Relaxed point defects in SbNCa3 (Pm-3m)

Each is one defect in a periodic cell, named by the atoms that it adds and removes. Nearby atoms may have rearranged, and its site needn't be the most stable one. Unless it was free, the lattice is the bulk crystal's, which may come from another functional.

One N vacancy (Ca30N9Sb10, charge +3), relaxed in r2SCAN+rVV10:
49
Lattice="9.6584 0 -4.8292 4.8292 0 9.6584 0 -9.6584 4.8292" pbc="T T T"
N 7.241 -2.418 -2.397
Ca 9.632 -2.448 -2.411
Ca 7.215 -0.024 -2.402
Sb 9.706 -4.88 0.048
Ca 7.236 -2.411 0.01
Ca 9.461 -7.254 2.408
Ca 4.838 -7.245 2.386
N 7.237 -7.246 2.415
Ca 2.416 -4.825 2.383
Ca 7.225 -4.812 2.407
Ca 12.085 -4.627 2.435
N 2.407 -2.431 2.408
Ca 4.842 -2.433 2.407
N 7.241 -2.417 2.414
Ca 9.641 -2.398 2.422
N 12.076 -2.4 2.421
Ca 2.397 -0.204 2.394
Ca 7.259 -0.022 2.422
Ca 12.066 -0.008 2.445
Ca 2.428 -7.247 4.629
Sb 9.701 -9.618 4.782
Ca 7.241 -7.246 4.829
Sb 9.702 -4.885 4.776
Ca 2.412 -2.417 4.829
Ca 7.246 -2.421 4.818
Sb 9.657 -0.005 4.831
Sb 0.046 -9.619 4.871
Sb 4.78 -9.607 4.879
Sb 4.782 -4.874 4.876
Ca 12.069 -2.392 4.861
Ca 12.053 -7.245 5.03
N 7.247 -7.246 7.243
Ca 7.267 -4.809 7.231
Ca 4.85 -2.385 7.24
N 7.241 -2.414 7.225
Ca 9.656 -2.416 7.243
Ca 7.26 -0.02 7.207
Ca 5.022 -7.237 7.25
Ca 9.644 -7.248 7.272
N 12.072 -7.246 7.257
Ca 12.052 -4.812 7.279
Sb 4.773 -9.612 9.609
Sb 4.777 -4.876 9.616
Ca 7.242 -2.44 9.626
Ca 12.046 -7.25 9.654
Ca 7.266 -7.242 9.663
Sb 9.654 -4.826 9.655
Ca 4.827 -7.246 12.073
N 7.24 -7.245 12.061

One N vacancy (Ca30N9Sb10, charge +1), loosely relaxed in r2SCAN+rVV10:
49
Lattice="9.6584 0 -4.8292 4.8292 0 9.6584 0 -9.6584 4.8292" pbc="T T T"
N 7.24 -2.412 -2.409
Ca 9.642 -2.43 -2.415
Ca 7.227 -0.013 -2.413
Sb 9.664 -4.841 0.007
Ca 7.237 -2.413 0.006
Ca 9.564 -7.251 2.409
N 2.415 -7.245 2.422
Ca 4.84 -7.245 2.4
N 7.253 -7.243 2.413
Ca 2.416 -4.823 2.403
Ca 7.232 -4.818 2.408
Ca 12.071 -4.738 2.417
N 2.407 -2.407 2.409
Ca 4.835 -2.429 2.408
N 7.241 -2.415 2.415
Ca 9.647 -2.404 2.421
N 12.075 -2.428 2.421
Ca 2.411 -0.097 2.412
Ca 7.251 -0.012 2.42
Ca 12.066 -0.011 2.427
Ca 2.423 -7.248 4.734
Sb 9.664 -9.657 4.819
Sb 0.014 -9.649 4.835
Sb 4.818 -9.646 4.838
Ca 7.242 -7.247 4.83
Sb 4.821 -4.837 4.838
Sb 9.661 -4.841 4.818
Ca 2.413 -2.417 4.829
Ca 7.243 -2.419 4.824
Ca 12.071 -2.405 4.847
Sb 9.653 0 4.83
Ca 12.06 -7.243 4.925
Ca 4.918 -7.243 7.249
N 7.228 -7.245 7.248
N 12.066 -7.246 7.238
Ca 7.256 -4.819 7.238
Ca 4.84 -2.401 7.242
N 7.242 -2.419 7.239
Ca 9.656 -2.416 7.243
Ca 7.25 -0.016 7.223
Ca 9.641 -7.248 7.256
Ca 12.062 -4.816 7.262
Sb 4.82 -9.653 9.649
Ca 12.06 -7.25 9.65
Sb 4.819 -4.84 9.648
Ca 7.24 -2.427 9.641
Ca 7.252 -7.245 9.669
Sb 9.651 -4.835 9.654
Ca 4.826 -7.246 12.072

One interstitial Ca atom (Ca31N10Sb10, charge +2), loosely relaxed in r2SCAN+rVV10:
51
Lattice="9.6584 0 -4.8292 4.8292 0 9.6584 0 -9.6584 4.8292" pbc="T T T"
Sb 9.494 -0.002 -4.659
N 7.228 -2.421 -2.351
Ca 9.637 -2.423 -2.36
Ca 7.27 0 -2.326
Ca 2.45 0 -1.1
Ca 7.245 -7.267 0.033
Sb 4.82 -4.838 0.039
Sb 9.67 -4.845 0.026
Sb 9.669 -0.006 0.037
Ca 7.265 -2.426 0.052
Ca 7.219 -4.867 2.379
N 2.407 -2.491 2.439
Ca 4.84 -2.384 2.444
Ca 9.682 -2.427 2.436
Ca 12.056 0.001 2.41
Ca 4.847 -7.328 2.463
N 7.221 -7.242 2.465
Ca 9.644 -7.239 2.474
Ca 2.422 -4.823 2.525
Ca 12.105 -4.791 2.536
N 7.263 -2.439 2.474
N 12.104 -2.415 2.456
Ca 2.347 -0.005 2.486
Sb 4.641 0.001 4.732
Sb 9.818 0 4.737
Ca 7.265 -2.673 4.764
Ca 7.266 -7.235 4.867
Ca 12.059 -7.235 4.865
Sb 4.822 -4.832 4.865
Sb 9.656 -4.824 4.879
Ca 2.405 -2.424 4.881
Ca 12.075 -2.398 4.887
Sb 5.029 -9.652 5.008
Ca 2.403 -6.986 4.977
Ca 7.226 -0.003 6.035
Ca 7.244 -4.837 7.207
Ca 7.32 -9.656 7.251
Ca 4.831 -7.279 7.287
N 2.406 -7.221 7.271
N 7.264 -7.168 7.309
Ca 9.691 -7.24 7.262
N 12.098 -7.237 7.271
Ca 12.077 -4.829 7.282
Ca 9.682 -2.353 7.292
Ca 4.82 -2.336 7.28
N 7.247 -2.035 7.288
Ca 7.273 -6.978 9.627
Sb 4.849 -4.838 9.694
Ca 7.232 -2.688 9.774
N 7.249 -7.627 12.13
Ca 4.813 -7.311 12.113
